Relaxed structures from a DFT study of the reaction O-H* + SiMe2(NMe2)2 → O-SiMe2(NMe2)* + HNMe2 (first ligand exchange) on hydroxylated monoclinic HfO2(-111), with 2.3 terminal OH and 2.3 bridging OH per nm²

They can include metastable forms and reference structures, such as a clean host or a free molecule. Learned potentials proposed many of the starting structures, and made any amorphous part.

A slab (C6H30Hf36N2O78Si), relaxed in r2SCAN+rVV10 with the first 45 atoms held:
153
Lattice="11.8704 0 0 -4.9449 11.0328 0 0 0 30" pbc="T T F"
H 5.751 0.775 6.004
H 0.148 4.439 6
H 6.411 8.122 6.001
O 6.536 0.742 6.556
O 0.933 4.409 6.553
O 7.196 8.091 6.554
H 7.313 2.317 6.789
H 1.708 5.995 6.787
H -3.897 9.674 6.787
O 7.827 3.063 7.194
O 2.221 6.74 7.193
O -3.384 10.418 7.194
O 10.59 0.437 7.717
O 4.985 4.115 7.717
O -0.62 7.793 7.717
O 4.18 0.523 7.891
O -1.425 4.201 7.891
O 4.84 7.878 7.891
O 1.743 1.992 8.309
Hf 9.5 2.307 8.263
O 8.008 5.67 8.308
Hf 3.895 5.984 8.263
O 2.403 9.348 8.307
Hf -1.71 9.662 8.263
Hf 6.26 0.164 8.485
O 8.253 0.694 8.528
Hf 3.756 2.563 8.468
Hf 0.655 3.841 8.484
O 2.648 4.372 8.528
Hf -1.849 6.241 8.467
Hf 6.92 7.519 8.484
O -2.957 8.05 8.527
Hf 4.416 9.918 8.467
Hf 0.508 0.409 8.787
Hf 6.774 4.087 8.787
Hf 1.168 7.764 8.787
O 5.817 2.115 9.188
O 0.213 5.793 9.187
O 6.478 9.47 9.187
O -0.555 2.245 9.378
O 5.71 5.923 9.378
O 0.105 9.6 9.378
O 8.502 3.201 9.729
O 2.897 6.879 9.728
O -2.708 10.556 9.728
O 3.7 2.764 10.433
O -1.907 6.444 10.433
O 4.361 10.121 10.435
O 6.613 0.15 10.793
O 1.008 3.825 10.785
O 7.275 7.504 10.788
O 0.205 0.297 10.939
O 6.469 3.974 10.937
O 0.865 7.661 10.945
Hf 5.494 1.973 11.291
Hf -0.114 5.658 11.294
Hf 6.154 9.332 11.294
Hf -0.27 2.276 11.536
Hf 5.997 5.954 11.543
O 4.222 0.413 11.609
O -1.382 4.09 11.614
O 4.887 7.769 11.616
Hf 0.386 9.642 11.594
O 9.623 1.681 11.673
O 4.02 5.359 11.673
Hf 2.904 7.177 11.747
O -1.583 9.034 11.694
Hf 8.509 3.493 11.751
Hf -2.689 10.846 11.757
Hf 8.361 0.12 11.983
Hf 2.757 3.8 11.975
Hf -2.847 7.467 11.985
O 1.771 1.79 12.348
O 8.033 5.466 12.352
O 2.43 9.156 12.352
O 7.228 1.948 12.516
O 1.63 5.634 12.495
O -3.969 9.307 12.511
O 4.559 2.998 12.843
O -1.058 6.672 12.845
O 5.217 10.362 12.844
O -0.28 2.534 13.567
O 5.98 6.202 13.574
O 0.379 9.932 13.627
O 8.801 3.512 13.916
O 3.209 7.199 13.911
O -2.391 10.889 13.955
O 2.42 3.678 14.059
O -3.186 7.319 14.076
O 3.1 11.021 14.081
Hf 1.466 1.679 14.482
Hf 7.732 5.353 14.507
Hf 2.123 9.045 14.487
O 6.263 8.744 14.742
Hf 7.592 1.918 14.809
Hf 4.501 3.227 14.795
O -0.008 5.067 14.756
Hf 1.988 5.609 14.783
Hf -1.115 6.883 14.811
Hf -3.607 9.271 14.787
Hf 5.163 10.559 14.805
O 5.598 1.398 14.861
O 0.251 0.087 15.021
Hf -1.261 3.463 15.027
O 6.516 3.769 15.015
Hf 5.009 7.147 15.033
O 0.908 7.45 14.966
Hf -0.63 10.837 15.211
O 9.685 1.568 15.407
O 4.054 5.247 15.416
O -1.535 8.898 15.362
O 3.243 1.725 15.521
O -2.353 5.319 15.567
O 3.93 9.017 15.569
O 0.426 2.718 16.098
O 6.683 6.387 16.097
O 1.157 10.037 16.101
H 0.938 3.478 16.478
H 7.218 7.146 16.47
H 1.695 10.765 16.501
O 1.703 5.059 16.737
O -3.839 8.599 16.7
O 7.428 1.304 16.761
H 8.29 1.251 17.182
H 2.525 5.018 17.234
H 0.109 7.651 17.187
H -2.993 8.508 17.172
H 2.032 1.077 17.326
H -1.248 6.477 17.346
H 4.082 2.091 17.682
N 3.807 0.006 17.782
H -3.191 10.437 17.844
H 5.597 1.186 17.859
C -0.605 7.2 17.876
C 2.362 0.294 18.006
C 4.554 1.237 18.168
H 1.627 9.043 18.219
N -1.432 8.215 18.513
H -0.03 6.598 18.593
H -3.017 6.875 18.817
Si -0.674 9.72 18.938
H 2.191 0.662 19.024
C 1.173 9.545 19.07
H 4.504 1.413 19.25
H 1.66 10.516 19.178
C -2.431 7.604 19.386
H -3.126 8.352 19.765
H 1.388 8.966 19.973
H -1.979 7.08 20.24
C -1.29 10.188 20.646
H -2.369 10.307 20.732
H 4.12 0.075 21.005
H -0.994 9.393 21.335

A slab (C6H30Hf36N2O78Si), relaxed in r2SCAN+rVV10 with the first 45 atoms held:
153
Lattice="11.8704 0 0 -4.9449 11.0328 0 0 0 30" pbc="T T F"
H 5.751 0.775 6.004
H 0.148 4.439 6
H 6.411 8.122 6.001
O 6.536 0.742 6.556
O 0.933 4.409 6.553
O 7.196 8.091 6.554
H 7.313 2.317 6.789
H 1.708 5.995 6.787
H -3.897 9.674 6.787
O 7.827 3.063 7.194
O 2.221 6.74 7.193
O -3.384 10.418 7.194
O 10.59 0.437 7.717
O 4.985 4.115 7.717
O -0.62 7.793 7.717
O 4.18 0.523 7.891
O -1.425 4.201 7.891
O 4.84 7.878 7.891
O 1.743 1.992 8.309
Hf 9.5 2.307 8.263
O 8.008 5.67 8.308
Hf 3.895 5.984 8.263
O 2.403 9.348 8.307
Hf -1.71 9.662 8.263
Hf 6.26 0.164 8.485
O 8.253 0.694 8.528
Hf 3.756 2.563 8.468
Hf 0.655 3.841 8.484
O 2.648 4.372 8.528
Hf -1.849 6.241 8.467
Hf 6.92 7.519 8.484
O -2.957 8.05 8.527
Hf 4.416 9.918 8.467
Hf 0.508 0.409 8.787
Hf 6.774 4.087 8.787
Hf 1.168 7.764 8.787
O 5.817 2.115 9.188
O 0.213 5.793 9.187
O 6.478 9.47 9.187
O -0.555 2.245 9.378
O 5.71 5.923 9.378
O 0.105 9.6 9.378
O 8.502 3.201 9.729
O 2.897 6.879 9.728
O -2.708 10.556 9.728
O 3.698 2.764 10.434
O -1.905 6.443 10.434
O 4.359 10.116 10.433
O 6.613 0.146 10.784
O 1.009 3.829 10.789
O 7.271 7.505 10.795
O 0.203 0.296 10.936
O 6.469 3.983 10.946
O 0.866 7.652 10.939
Hf 5.493 1.978 11.293
Hf -0.113 5.656 11.293
Hf 6.154 9.328 11.291
Hf -0.268 2.275 11.541
Hf 0.39 9.63 11.539
O 4.224 0.412 11.617
O -1.379 4.092 11.62
Hf 5.991 5.962 11.598
O 4.885 7.767 11.616
O 9.625 1.68 11.671
Hf 8.508 3.498 11.747
O 4.019 5.356 11.689
O -1.588 9.038 11.673
Hf 2.918 7.17 11.757
Hf -2.7 10.849 11.751
Hf 8.361 0.121 11.976
Hf 2.757 3.788 11.98
Hf -2.851 7.477 11.982
O 1.769 1.788 12.35
O 2.43 9.144 12.349
O 8.036 5.478 12.351
O 7.234 1.954 12.494
O 1.636 5.631 12.514
O -3.98 9.306 12.515
O 4.55 2.999 12.845
O -1.048 6.691 12.839
O 5.217 10.353 12.843
O -0.284 2.518 13.568
O 5.974 6.226 13.636
O 0.378 9.887 13.57
O 8.799 3.515 13.912
O -2.406 10.874 13.923
O 3.216 7.209 13.956
O 2.42 3.643 14.069
O -3.17 7.342 14.079
O 3.077 11.029 14.059
Hf 1.466 1.677 14.51
Hf 7.725 5.362 14.487
Hf 2.126 9.032 14.485
O 5.596 1.387 14.745
O -0.008 5.062 14.72
Hf 7.589 1.926 14.794
Hf 4.489 3.205 14.807
Hf 1.989 5.595 14.768
Hf -1.106 6.88 14.8
Hf -3.617 9.274 14.808
Hf 5.159 10.58 14.795
O 6.257 8.749 14.858
O 0.249 0.088 15.007
Hf -1.261 3.464 15.022
O 6.506 3.767 15.005
O 0.91 7.435 15.024
Hf -0.599 10.819 15.032
Hf 4.98 7.164 15.227
O 9.657 1.565 15.408
O 4.038 5.22 15.4
O -1.525 8.919 15.399
O 3.899 9.078 15.524
O 3.259 1.661 15.577
O -2.331 5.335 15.557
O 0.398 2.695 16.086
O 6.783 6.363 16.093
O 1.084 10.065 16.1
H 0.922 3.469 16.457
H 7.305 7.087 16.515
H 1.598 10.82 16.486
O 7.312 1.358 16.739
O 1.689 4.877 16.686
O -3.775 8.683 16.762
H 2.525 4.693 17.121
H 8.125 1.305 17.248
H 5.703 4.186 17.205
H -2.912 8.64 17.184
H 2.737 8.2 17.336
N 4.64 7.346 17.72
H 4.681 9.452 17.651
H 2.671 6.506 17.84
H 7.772 4.772 17.93
H 6.286 8.705 17.875
H 4.122 4.047 18.019
C 3.181 7.454 17.994
C 5.17 4.325 18.145
H 8.833 6.169 18.055
C 5.232 8.648 18.142
C 8.128 5.539 18.614
Si 5.375 6.052 18.807
H 5.593 3.633 18.879
H 2.999 7.784 19.022
N 7.03 6.312 19.157
H 5.116 8.797 19.223
H 8.688 5.051 19.424
H 8.094 8.086 19.599
C 7.493 7.313 20.097
H 3.418 5.791 20.332
C 4.439 6.164 20.429
H 6.659 7.809 20.592
H 8.116 6.852 20.875
H 4.378 7.166 20.856
H 4.955 5.531 21.155

A slab (C6H30Hf36N2O78Si), relaxed in r2SCAN+rVV10 with the first 45 atoms held:
153
Lattice="11.8704 0 0 -4.9449 11.0328 0 0 0 30" pbc="T T F"
H 5.751 0.775 6.004
H 0.148 4.439 6
H 6.411 8.122 6.001
O 6.536 0.742 6.556
O 0.933 4.409 6.553
O 7.196 8.091 6.554
H 7.313 2.317 6.789
H 1.708 5.995 6.787
H -3.897 9.674 6.787
O 7.827 3.063 7.194
O 2.221 6.74 7.193
O -3.384 10.418 7.194
O 10.59 0.437 7.717
O 4.985 4.115 7.717
O -0.62 7.793 7.717
O 4.18 0.523 7.891
O -1.425 4.201 7.891
O 4.84 7.878 7.891
O 1.743 1.992 8.309
Hf 9.5 2.307 8.263
O 8.008 5.67 8.308
Hf 3.895 5.984 8.263
O 2.403 9.348 8.307
Hf -1.71 9.662 8.263
Hf 6.26 0.164 8.485
O 8.253 0.694 8.528
Hf 3.756 2.563 8.468
Hf 0.655 3.841 8.484
O 2.648 4.372 8.528
Hf -1.849 6.241 8.467
Hf 6.92 7.519 8.484
O -2.957 8.05 8.527
Hf 4.416 9.918 8.467
Hf 0.508 0.409 8.787
Hf 6.774 4.087 8.787
Hf 1.168 7.764 8.787
O 5.817 2.115 9.188
O 0.213 5.793 9.187
O 6.478 9.47 9.187
O -0.555 2.245 9.378
O 5.71 5.923 9.378
O 0.105 9.6 9.378
O 8.502 3.201 9.729
O 2.897 6.879 9.728
O -2.708 10.556 9.728
O 3.699 2.761 10.434
O -1.907 6.442 10.433
O 4.361 10.12 10.435
O 6.611 0.15 10.795
O 1.008 3.824 10.784
O 7.274 7.507 10.788
O 0.205 0.296 10.939
O 6.469 3.973 10.937
O 0.864 7.66 10.945
Hf 5.494 1.974 11.292
Hf -0.112 5.656 11.293
Hf 6.152 9.333 11.294
Hf -0.27 2.275 11.539
Hf 5.997 5.953 11.541
O 4.224 0.412 11.615
O -1.381 4.09 11.614
O 4.886 7.769 11.617
Hf 0.386 9.64 11.598
O 9.622 1.682 11.672
O 4.02 5.358 11.67
Hf 2.903 7.175 11.746
O -1.586 9.033 11.69
Hf 8.511 3.495 11.75
Hf -2.687 10.849 11.757
Hf 8.36 0.12 11.982
Hf 2.756 3.799 11.976
Hf -2.848 7.465 11.98
O 1.769 1.789 12.349
O 8.033 5.466 12.349
O 2.432 9.155 12.35
O 7.23 1.951 12.516
O 1.63 5.632 12.494
O -3.969 9.309 12.515
O 4.557 2.998 12.844
O -1.057 6.675 12.844
O 5.217 10.367 12.841
O -0.282 2.533 13.57
O 5.98 6.197 13.57
O 0.371 9.904 13.634
O 8.804 3.521 13.921
O 3.197 7.194 13.912
O -2.39 10.889 13.956
O 2.417 3.673 14.059
O -3.187 7.319 14.069
O 3.096 11.018 14.078
Hf 1.465 1.678 14.487
Hf 7.731 5.355 14.51
Hf 2.121 9.038 14.487
O -0.01 5.064 14.743
O 6.256 8.74 14.721
Hf 7.593 1.921 14.8
Hf 4.497 3.225 14.797
Hf 1.983 5.603 14.791
Hf -1.117 6.883 14.806
Hf -3.617 9.274 14.766
Hf 5.158 10.557 14.803
O 5.596 1.394 14.854
O 0.249 0.08 15.024
Hf -1.259 3.465 15.032
O 6.514 3.766 15.007
Hf 5.004 7.142 15.026
O 0.901 7.444 14.996
Hf -0.627 10.842 15.224
O 9.684 1.565 15.396
O 4.051 5.242 15.409
O -1.568 8.898 15.389
O 3.238 1.724 15.529
O -2.347 5.339 15.578
O 3.932 9.014 15.567
O 0.422 2.711 16.1
O 6.663 6.372 16.088
O 1.185 10.043 16.094
H 0.937 3.468 16.485
H 7.189 7.145 16.459
H 1.716 10.784 16.48
O 1.703 5.026 16.734
O 7.958 8.554 16.685
O 7.433 1.318 16.753
H -3.072 8.378 17.115
H 8.294 1.261 17.176
H 2.517 4.979 17.244
H 0.156 7.864 17.186
H 2.083 0.864 17.386
H 3.978 2.075 17.713
N -0.967 11 17.694
H 5.608 1.358 17.795
H -2.948 10.184 17.823
H -1.475 7.636 17.866
C 2.527 0.083 18.005
C 4.576 1.264 18.132
C -0.456 7.96 18.083
H 2.162 9.539 18.335
H -0.059 7.271 18.835
Si -0.256 9.679 18.77
H 2.38 0.367 19.052
C 1.551 9.988 19.118
H 6.778 0.005 19.195
H 4.537 1.362 19.224
H -2.58 8.358 19.734
H 1.798 9.497 20.062
N -1.07 9.712 20.293
C -2.328 9.041 20.544
H -3.162 9.749 20.652
H 5.203 0.036 21.192
C -0.721 10.622 21.364
H 3.492 0.404 21.473
H -2.273 8.455 21.471
H -0.683 10.09 22.323

A slab (C6H30Hf36N2O78Si), relaxed in r2SCAN+rVV10 with the first 45 atoms held:
153
Lattice="11.8704 0 0 -4.9449 11.0328 0 0 0 30" pbc="T T F"
H 5.751 0.775 6.004
H 0.148 4.439 6
H 6.411 8.122 6.001
O 6.536 0.742 6.556
O 0.933 4.409 6.553
O 7.196 8.091 6.554
H 7.313 2.317 6.789
H 1.708 5.995 6.787
H -3.897 9.674 6.787
O 7.827 3.063 7.194
O 2.221 6.74 7.193
O -3.384 10.418 7.194
O 10.59 0.437 7.717
O 4.985 4.115 7.717
O -0.62 7.793 7.717
O 4.18 0.523 7.891
O -1.425 4.201 7.891
O 4.84 7.878 7.891
O 1.743 1.992 8.309
Hf 9.5 2.307 8.263
O 8.008 5.67 8.308
Hf 3.895 5.984 8.263
O 2.403 9.348 8.307
Hf -1.71 9.662 8.263
Hf 6.26 0.164 8.485
O 8.253 0.694 8.528
Hf 3.756 2.563 8.468
Hf 0.655 3.841 8.484
O 2.648 4.372 8.528
Hf -1.849 6.241 8.467
Hf 6.92 7.519 8.484
O -2.957 8.05 8.527
Hf 4.416 9.918 8.467
Hf 0.508 0.409 8.787
Hf 6.774 4.087 8.787
Hf 1.168 7.764 8.787
O 5.817 2.116 9.188
O 0.213 5.793 9.187
O 6.478 9.47 9.187
O -0.556 2.245 9.378
O 5.71 5.923 9.378
O 0.104 9.6 9.378
O 8.502 3.201 9.728
O 2.897 6.879 9.728
O -2.708 10.556 9.728
O 3.697 2.766 10.434
O -1.904 6.444 10.434
O 4.36 10.118 10.433
O 6.613 0.147 10.785
O 1.01 3.826 10.788
O 7.273 7.505 10.793
O 0.204 0.296 10.937
O 6.47 3.984 10.945
O 0.866 7.652 10.938
Hf 5.49 1.98 11.294
Hf -0.111 5.655 11.294
Hf 6.154 9.327 11.29
Hf -0.268 2.276 11.543
Hf 0.39 9.631 11.536
O 4.223 0.412 11.614
O -1.379 4.092 11.614
Hf 5.991 5.965 11.594
O 4.882 7.768 11.609
O 9.625 1.681 11.672
Hf 8.509 3.499 11.747
O 4.021 5.356 11.692
O -1.588 9.036 11.672
Hf 2.916 7.169 11.757
Hf -2.701 10.848 11.751
Hf 8.362 0.122 11.974
Hf 2.758 3.789 11.986
Hf -2.85 7.475 11.983
O 2.431 9.145 12.348
O 1.767 1.788 12.352
O 8.036 5.478 12.352
O 7.235 1.956 12.495
O 1.636 5.629 12.511
O -3.982 9.303 12.516
O 4.547 2.994 12.845
O -1.048 6.684 12.844
O 5.219 10.353 12.843
O -0.285 2.525 13.574
O 5.985 6.255 13.627
O 0.38 9.889 13.567
O 8.814 3.521 13.91
O -2.41 10.866 13.916
O 3.214 7.211 13.955
O 8.025 0 14.058
O 2.419 3.642 14.076
O -3.166 7.344 14.081
Hf 1.466 1.674 14.507
Hf 7.728 5.367 14.487
Hf 2.126 9.034 14.482
O -0.003 5.066 14.741
O 5.597 1.389 14.755
Hf 7.593 1.931 14.784
Hf 4.49 3.205 14.812
Hf 1.998 5.593 14.787
Hf -1.102 6.881 14.805
Hf -3.619 9.273 14.81
Hf 5.161 10.582 14.795
O 6.257 8.753 14.859
O 0.25 0.091 15.014
Hf -1.257 3.469 15.033
O 6.513 3.771 14.966
O 0.911 7.442 15.021
Hf -0.601 10.817 15.026
Hf 4.975 7.16 15.212
O 9.659 1.569 15.415
O 4.07 5.22 15.362
O -1.525 8.922 15.407
O 3.903 9.081 15.521
O 3.251 1.64 15.566
O -2.336 5.339 15.569
O 0.418 2.709 16.096
O 6.763 6.36 16.1
O 1.085 10.072 16.098
H 0.953 3.469 16.469
H 7.3 7.087 16.501
H 1.597 10.832 16.478
O 7.308 1.379 16.737
O 1.766 4.921 16.7
O -3.783 8.66 16.761
H 8.127 1.338 17.237
H 5.706 3.971 17.186
H 2.61 4.831 17.175
H -2.921 8.607 17.184
H 4.344 2.802 17.344
H 2.693 8.435 17.326
H 4.745 9.447 17.681
H 2.413 6.761 17.841
N 4.467 7.362 17.78
C 4.99 3.522 17.875
H 6.258 8.539 17.862
C 3.021 7.651 18.005
H 7.228 5.359 18.216
C 5.214 8.591 18.168
N 4.167 4.538 18.513
H 5.563 2.916 18.591
H 2.576 3.206 18.821
Si 4.928 6.042 18.937
H 2.851 8.017 19.023
C 6.775 5.862 19.067
H 7.265 6.832 19.174
H 5.162 8.768 19.25
C 3.168 3.93 19.389
H 2.481 4.681 19.775
H 6.99 5.283 19.97
H 3.622 3.4 20.239
C 4.318 6.512 20.646
H 3.239 6.638 20.734
H 4.789 7.429 21.005
H 4.609 5.714 21.334

A slab (H12Hf36O78), relaxed in r2SCAN+rVV10 with the first 45 atoms held:
126
Lattice="11.8704 0 0 -4.9449 11.0328 0 0 0 30" pbc="T T F"
H 5.751 0.775 6.004
H 0.148 4.439 6
H 6.411 8.122 6.001
O 6.536 0.742 6.556
O 0.933 4.409 6.553
O 7.196 8.091 6.554
H 7.313 2.317 6.789
H 1.708 5.995 6.787
H -3.897 9.674 6.787
O 7.827 3.063 7.194
O 2.221 6.74 7.193
O -3.384 10.418 7.194
O 10.59 0.437 7.717
O 4.985 4.115 7.717
O -0.62 7.793 7.717
O 4.18 0.523 7.891
O -1.425 4.201 7.891
O 4.84 7.878 7.891
O 1.743 1.992 8.309
Hf 9.5 2.307 8.263
O 8.008 5.67 8.308
Hf 3.895 5.984 8.263
O 2.403 9.348 8.307
Hf -1.71 9.662 8.263
Hf 6.26 0.164 8.485
O 8.253 0.694 8.528
Hf 3.756 2.563 8.468
Hf 0.655 3.841 8.484
O 2.648 4.372 8.528
Hf -1.849 6.241 8.467
Hf 6.92 7.519 8.484
O -2.957 8.05 8.527
Hf 4.416 9.918 8.467
Hf 0.508 0.409 8.787
Hf 6.774 4.087 8.787
Hf 1.168 7.764 8.787
O 5.817 2.116 9.188
O 0.213 5.793 9.187
O 6.478 9.47 9.187
O -0.556 2.245 9.378
O 5.71 5.923 9.378
O 0.104 9.6 9.378
O 8.502 3.201 9.728
O 2.897 6.879 9.728
O -2.708 10.556 9.728
O 3.699 2.769 10.435
O -1.907 6.449 10.436
O 4.359 10.119 10.433
O 6.612 0.147 10.785
O 1.008 3.827 10.787
O 7.276 7.502 10.789
O 0.206 0.299 10.939
O 6.472 3.978 10.938
O 0.864 7.655 10.939
Hf 5.49 1.977 11.297
Hf -0.116 5.656 11.298
Hf 6.154 9.33 11.294
Hf -0.266 2.277 11.547
Hf 5.999 5.954 11.547
Hf 0.392 9.632 11.548
O 4.223 0.413 11.614
O -1.38 4.09 11.616
O 4.887 7.767 11.619
O 9.627 1.679 11.678
O 4.022 5.359 11.679
O -1.585 9.037 11.685
Hf 8.513 3.492 11.751
Hf 2.907 7.173 11.751
Hf -2.7 10.851 11.754
Hf 8.359 0.117 11.982
Hf 2.755 3.797 11.987
Hf -2.851 7.475 11.996
O 1.771 1.796 12.356
O 8.038 5.469 12.358
O 2.432 9.147 12.355
O 7.236 1.95 12.501
O 1.632 5.63 12.504
O -3.975 9.307 12.507
O 4.552 3.008 12.848
O 5.211 10.356 12.842
O -1.061 6.68 12.852
O -0.277 2.536 13.578
O 5.992 6.212 13.581
O 0.395 9.909 13.574
O 8.805 3.519 13.92
O 3.205 7.203 13.923
O -2.41 10.891 13.928
O 2.429 3.66 14.085
O -3.195 7.33 14.102
O 3.088 11.015 14.08
Hf 1.473 1.684 14.515
Hf 7.746 5.348 14.506
Hf 2.131 9.037 14.513
O 5.596 1.392 14.741
O -0.003 5.063 14.745
Hf 7.59 1.924 14.806
Hf 4.496 3.21 14.812
Hf 1.988 5.604 14.809
Hf -1.111 6.886 14.817
O 6.257 8.749 14.771
Hf -3.602 9.289 14.821
Hf 5.153 10.569 14.8
O 0.237 0.099 14.999
Hf -1.255 3.466 15.041
O 6.51 3.772 15.006
Hf 5.006 7.145 15.03
O 0.909 7.447 14.998
Hf -0.597 10.821 15.041
O -1.525 8.904 15.334
O 9.664 1.565 15.407
O 4.066 5.249 15.411
O 3.267 1.668 15.575
O -2.341 5.329 15.574
O 3.923 9.023 15.576
O 0.419 2.711 16.105
O 6.696 6.386 16.112
O 1.079 10.066 16.099
H 0.935 3.46 16.506
H 7.246 7.083 16.524
H 1.593 10.814 16.506
O 7.303 1.335 16.731
O 1.706 5.008 16.732
O -3.768 8.899 16.788
H 8.086 1.302 17.286
H 2.489 4.97 17.287
H 7.358 9.202 17.312

A slab (C4H23Hf36NO78Si), relaxed in r2SCAN+rVV10 with the first 45 atoms held:
143
Lattice="11.8704 0 0 -4.9449 11.0328 0 0 0 30" pbc="T T F"
H 5.751 0.775 6.004
H 0.148 4.439 6
H 6.411 8.122 6.001
O 6.536 0.742 6.556
O 0.933 4.409 6.553
O 7.196 8.091 6.554
H 7.313 2.317 6.789
H 1.708 5.995 6.787
H -3.897 9.674 6.787
O 7.827 3.063 7.194
O 2.221 6.74 7.193
O -3.384 10.418 7.194
O 10.59 0.437 7.717
O 4.985 4.115 7.717
O -0.62 7.793 7.717
O 4.18 0.523 7.891
O -1.425 4.201 7.891
O 4.84 7.878 7.891
O 1.743 1.992 8.309
Hf 9.5 2.307 8.263
O 8.008 5.67 8.308
Hf 3.895 5.984 8.263
O 2.403 9.348 8.307
Hf -1.71 9.662 8.263
Hf 6.26 0.164 8.485
O 8.253 0.694 8.528
Hf 3.756 2.563 8.468
Hf 0.655 3.841 8.484
O 2.648 4.372 8.528
Hf -1.849 6.241 8.467
Hf 6.92 7.519 8.484
O -2.957 8.05 8.527
Hf 4.416 9.918 8.467
Hf 0.508 0.409 8.787
Hf 6.774 4.087 8.787
Hf 1.168 7.764 8.787
O 5.817 2.115 9.188
O 0.213 5.793 9.187
O 6.478 9.47 9.187
O -0.555 2.245 9.378
O 5.71 5.923 9.378
O 0.105 9.6 9.378
O 8.502 3.201 9.729
O 2.897 6.879 9.728
O -2.708 10.556 9.728
O 3.702 2.771 10.432
O -1.903 6.459 10.436
O 4.36 10.12 10.431
O 6.615 0.144 10.785
O 1.011 3.833 10.786
O 7.275 7.502 10.793
O 0.202 0.298 10.94
O 6.473 3.984 10.945
O 0.865 7.654 10.938
Hf 5.494 1.976 11.292
Hf -0.117 5.66 11.293
Hf 6.158 9.327 11.29
Hf -0.265 2.279 11.54
Hf 0.389 9.632 11.544
O 4.224 0.413 11.607
O -1.384 4.093 11.592
Hf 5.998 5.965 11.587
O 4.885 7.764 11.604
O 9.631 1.674 11.692
Hf 8.512 3.497 11.745
O 4.027 5.359 11.699
O -1.585 9.038 11.684
Hf 2.915 7.172 11.754
Hf -2.701 10.848 11.751
Hf 8.361 0.113 11.977
Hf 2.757 3.795 11.978
Hf -2.853 7.482 12
O 1.776 1.793 12.346
O 8.043 5.478 12.352
O 2.426 9.141 12.355
O 7.237 1.952 12.495
O 1.635 5.638 12.512
O -3.978 9.306 12.503
O 4.552 2.996 12.84
O -1.059 6.681 12.848
O 5.191 10.304 12.849
O -0.262 2.582 13.555
O 6.012 6.271 13.629
O 0.386 9.908 13.576
O 8.812 3.525 13.909
O 3.23 7.206 13.948
O -2.386 10.88 13.925
O 2.436 3.661 14.068
O -3.177 7.35 14.117
O 3.079 11.027 14.066
Hf 1.475 1.693 14.497
Hf 7.754 5.355 14.488
Hf 2.124 9.036 14.497
O 0.004 5.067 14.736
O 0.212 0.132 14.833
O 5.602 1.386 14.754
Hf 7.595 1.928 14.786
Hf 4.501 3.208 14.798
Hf 1.996 5.599 14.787
Hf -1.103 6.879 14.81
Hf -3.592 9.326 14.838
Hf 5.155 10.584 14.796
O 6.292 8.764 14.948
Hf -1.248 3.47 15.028
O 6.514 3.759 14.974
O 0.922 7.439 15.015
Hf -0.595 10.824 15.046
Hf 4.982 7.187 15.16
O 9.665 1.565 15.397
O 4.054 5.231 15.429
O -1.496 8.884 15.375
O 3.892 9.061 15.543
O 3.27 1.675 15.569
O -2.326 5.32 15.58
O 0.409 2.691 16.087
O 6.779 6.253 16.114
O 1.086 10.068 16.113
H 0.926 3.461 16.469
H 1.603 10.819 16.499
O 7.329 1.383 16.742
O 1.677 4.916 16.702
O -3.599 9.566 16.828
H 8.154 1.314 17.231
H 2.489 4.756 17.187
H -2.773 9.309 17.244
N 5.022 7.317 17.629
H 6.348 8.991 17.575
H 4.845 4.18 17.664
Si 6.373 6.134 17.69
H 4.621 9.374 17.825
H 6.514 3.691 17.931
H 2.946 7.6 17.904
C 5.426 8.676 18.065
C 5.766 4.449 18.183
H 3.508 5.94 18.157
C 3.758 6.985 18.304
H 8.094 7.679 18.535
H 8.604 5.99 18.654
C 7.761 6.673 18.789
H 5.584 8.693 19.15
H 5.578 4.388 19.258
H 3.83 7.174 19.381
H 7.481 6.652 19.846
